Relaxed structures: Na2TcI6

In Na2TcI6, one I atom in 24 was replaced by Se, Br or Te. All runs used one cell of 36 atoms, in which the atoms and the lattice relaxed.

Se substituting for I in Na2TcI6 (R-3), 1 in 24, relaxed in r2SCAN+rVV10:
36
Lattice="-7.5392 -4.3049 6.2296 0.0113 -8.6395 -6.2353 7.5374 -4.3188 6.218" pbc="T T T"
Tc -0.058 -8.671 -6.1
I 2.863 -8.388 -1.672
I -1.227 -11.123 -1.565
I -1.646 -6.278 -1.597
Na 0.037 -8.538 -0.251
Tc 0.126 -12.915 -0.027
Na 3.803 -10.734 0.302
Na -3.793 -10.881 0.359
Na -0.034 -4.388 0.434
I 5.095 -8.184 1.425
I 5.281 -13.181 1.637
I -6.693 -10.91 1.596
I 0.985 -10.929 1.611
I -2.499 -8.35 1.622
I 1.624 -6.64 1.576
I -2.932 -4.556 1.637
I -2.091 -13.081 1.683
I 1.258 -1.787 1.7
Se -1.686 -10.452 4.446
I -1.306 -15.583 4.603
I 2.833 -12.877 4.64
I 2.423 -9.071 4.628
I -5.04 -8.914 4.614
I 2.257 -4.097 4.627
I 6.601 -6.396 4.731
I -0.921 -6.276 4.668
I -5.398 -4.151 4.698
Na -0.072 -12.969 5.707
Tc -3.398 -10.679 5.829
Na 3.755 -6.557 5.867
Na -3.748 -6.385 5.999
Tc 3.698 -10.869 6.227
Na 0.056 -8.599 6.609
I -2.781 -8.792 7.712
I 1.486 -11.089 7.782
I 1.327 -6.086 7.829

Se substituting for I in Na2TcI6 (R-3), 1 in 24, relaxed in rVV10:
36
Lattice="-7.6022 -4.3434 6.2187 0.0111 -8.7085 -6.2191 7.593 -4.3527 6.2014" pbc="T T T"
Tc -0.047 -8.747 -6.117
I 2.877 -8.488 -1.701
I -1.259 -11.202 -1.582
I -1.652 -6.31 -1.614
Na 0.033 -8.604 -0.288
Tc 0.114 -13.021 -0.008
Na 3.824 -10.832 0.337
Na -3.827 -10.95 0.392
Na -0.033 -4.429 0.46
I 5.153 -8.277 1.451
I 5.314 -13.298 1.647
I -6.744 -10.99 1.613
I 0.98 -10.997 1.648
I 1.632 -6.713 1.593
I -2.135 -13.194 1.71
I -2.488 -8.416 1.657
I -2.948 -4.559 1.675
I 1.29 -1.82 1.704
Se -1.703 -10.545 4.414
I -1.337 -15.701 4.555
I 2.846 -12.985 4.618
I 2.421 -9.121 4.608
I -5.105 -8.986 4.573
I -0.929 -6.347 4.628
I 2.283 -4.123 4.596
I 6.651 -6.471 4.673
I -5.415 -4.179 4.651
Na -0.086 -13.067 5.658
Tc -3.454 -10.782 5.824
Na 3.786 -6.597 5.822
Na -3.771 -6.45 5.958
Tc 3.716 -10.941 6.242
Na 0.043 -8.668 6.616
I -2.809 -8.858 7.731
I 1.476 -11.18 7.809
I 1.348 -6.147 7.846

Br substituting for I in Na2TcI6 (R-3), 1 in 24, relaxed in r2SCAN+rVV10:
36
Lattice="-7.4893 -4.3145 6.2588 -0.0044 -8.6283 -6.2639 7.4905 -4.3101 6.2636" pbc="T T T"
I -1.284 -11.191 -1.627
I 2.859 -8.415 -1.553
I -1.473 -6.296 -1.606
Na 0.04 -8.705 -0.32
Tc -3.673 -6.532 -0.06
Tc 3.732 -6.446 0.153
Na -3.742 -10.81 0.346
Na 0.041 -4.252 0.34
Na 3.685 -10.749 0.358
I -6.599 -10.843 1.542
I -2.197 -13.157 1.607
I 5.279 -13.102 1.575
I 0.879 -11.024 1.639
I -2.439 -8.308 1.596
I -2.788 -4.507 1.562
I 1.259 -1.698 1.621
I 5.047 -8.255 1.658
I 1.545 -6.676 1.668
I -1.308 -15.396 4.645
I 2.872 -12.82 4.619
I 2.517 -9.028 4.629
I -0.971 -6.356 4.639
I -5.312 -4.069 4.625
I -4.974 -8.982 4.719
I 6.586 -6.262 4.654
I 2.184 -4.12 4.659
Br -1.677 -10.574 4.854
Na -0.058 -12.76 5.767
Na 3.763 -6.488 5.931
Na -3.786 -6.429 5.96
Tc -0.011 -17.158 6.227
Tc -0.023 -4.381 6.224
Na -0.055 -8.776 6.445
I 1.607 -11.014 7.829
I 1.231 -6.216 7.796
I -2.814 -8.757 7.93

Br substituting for I in Na2TcI6 (R-3), 1 in 24, relaxed in rVV10:
36
Lattice="-7.5514 -4.3512 6.2438 -0.0061 -8.7001 -6.2498 7.5533 -4.3453 6.2506" pbc="T T T"
I -1.312 -11.267 -1.647
I 2.885 -8.506 -1.593
I -1.474 -6.347 -1.619
Na 0.047 -8.775 -0.342
Tc -3.707 -6.593 -0.037
Tc 3.774 -6.496 0.119
Na -3.779 -10.904 0.384
Na 3.706 -10.833 0.408
Na 0.037 -4.294 0.37
I -2.237 -13.279 1.628
I 5.304 -13.224 1.607
I -6.658 -10.92 1.575
I -2.444 -8.394 1.634
I -2.815 -4.528 1.599
I 1.286 -1.731 1.647
I 0.871 -11.095 1.678
I 5.116 -8.326 1.663
I 1.554 -6.738 1.676
I -1.337 -15.516 4.62
I 2.893 -12.951 4.596
I 2.529 -9.099 4.597
I -0.97 -6.422 4.6
I 6.637 -6.333 4.622
I -5.343 -4.096 4.592
I 2.222 -4.134 4.63
I -5.039 -9.047 4.664
Br -1.668 -10.644 4.782
Na -0.061 -12.857 5.698
Na -3.815 -6.486 5.905
Na 3.79 -6.541 5.888
Tc -0.013 -17.305 6.226
Tc -0.025 -4.411 6.213
Na -0.05 -8.849 6.445
I 1.596 -11.116 7.846
I 1.256 -6.273 7.81
I -2.831 -8.81 7.918

Te substituting for I in Na2TcI6 (R-3), 1 in 24, relaxed in r2SCAN+rVV10:
36
Lattice="-7.5738 -4.3478 6.2332 -0.0009 -8.662 -6.2102 7.5504 -4.3338 6.2149" pbc="T T T"
I 2.809 -8.502 -1.718
I -1.755 -6.265 -1.592
I -1.229 -11.156 -1.525
Na -0.029 -8.523 -0.302
Tc 0.165 -12.894 0.06
Tc -0.027 -0.124 0.142
Na -3.816 -10.885 0.334
Na 3.88 -10.827 0.262
Na -0.101 -4.447 0.417
I 5.039 -8.245 1.413
I 1.613 -6.675 1.527
I 1.065 -10.868 1.578
I -2.539 -8.344 1.628
I 5.328 -13.252 1.675
I -6.683 -11.073 1.664
I -2.989 -4.557 1.677
I 1.284 -1.896 1.662
I -2.053 -13.043 1.764
Te -1.707 -10.565 4.287
I -1.267 -15.7 4.626
I -5.159 -8.998 4.582
I 2.269 -4.127 4.621
I 2.763 -12.868 4.673
I 2.333 -9.044 4.685
I 6.604 -6.436 4.706
I -0.894 -6.27 4.738
I -5.381 -4.234 4.725
Tc -3.584 -10.801 5.8
Na -0.064 -13.165 5.897
Na 3.772 -6.559 5.881
Na -3.728 -6.481 5.978
Tc 3.604 -10.829 6.255
Na 0.056 -8.518 6.795
I -2.818 -8.89 7.668
I 1.416 -11.112 7.809
I 1.387 -6.011 7.894

Te substituting for I in Na2TcI6 (R-3), 1 in 24, relaxed in rVV10:
36
Lattice="-7.6133 -4.3649 6.235 0.0113 -8.7372 -6.2258 7.601 -4.3716 6.2158" pbc="T T T"
I 2.86 -8.586 -1.731
I -1.249 -11.242 -1.577
I -1.731 -6.298 -1.629
Na -0.008 -8.594 -0.359
Tc 0.161 -13.02 0.026
Tc -0.033 -0.113 0.116
Na -3.824 -10.964 0.347
Na 3.91 -10.914 0.301
Na -0.078 -4.479 0.433
I 5.101 -8.323 1.47
I 1.06 -10.958 1.583
I -2.511 -8.405 1.633
I 1.611 -6.747 1.558
I 5.354 -13.375 1.674
I -2.086 -13.183 1.747
I -6.705 -11.129 1.671
I -2.983 -4.556 1.69
I 1.31 -1.909 1.674
Te -1.644 -10.618 4.309
I -1.282 -15.792 4.584
I 2.792 -12.981 4.648
I -5.169 -9.049 4.562
I 2.302 -4.147 4.592
I 2.341 -9.11 4.653
I 6.647 -6.507 4.671
I -0.897 -6.349 4.682
I -5.395 -4.231 4.683
Tc -3.574 -10.869 5.833
Na 3.792 -6.609 5.841
Na -0.054 -13.253 5.877
Na -3.748 -6.515 5.947
Tc 3.645 -10.911 6.26
Na 0.059 -8.596 6.81
I -2.83 -8.915 7.722
I 1.433 -11.2 7.844
I 1.405 -6.08 7.907
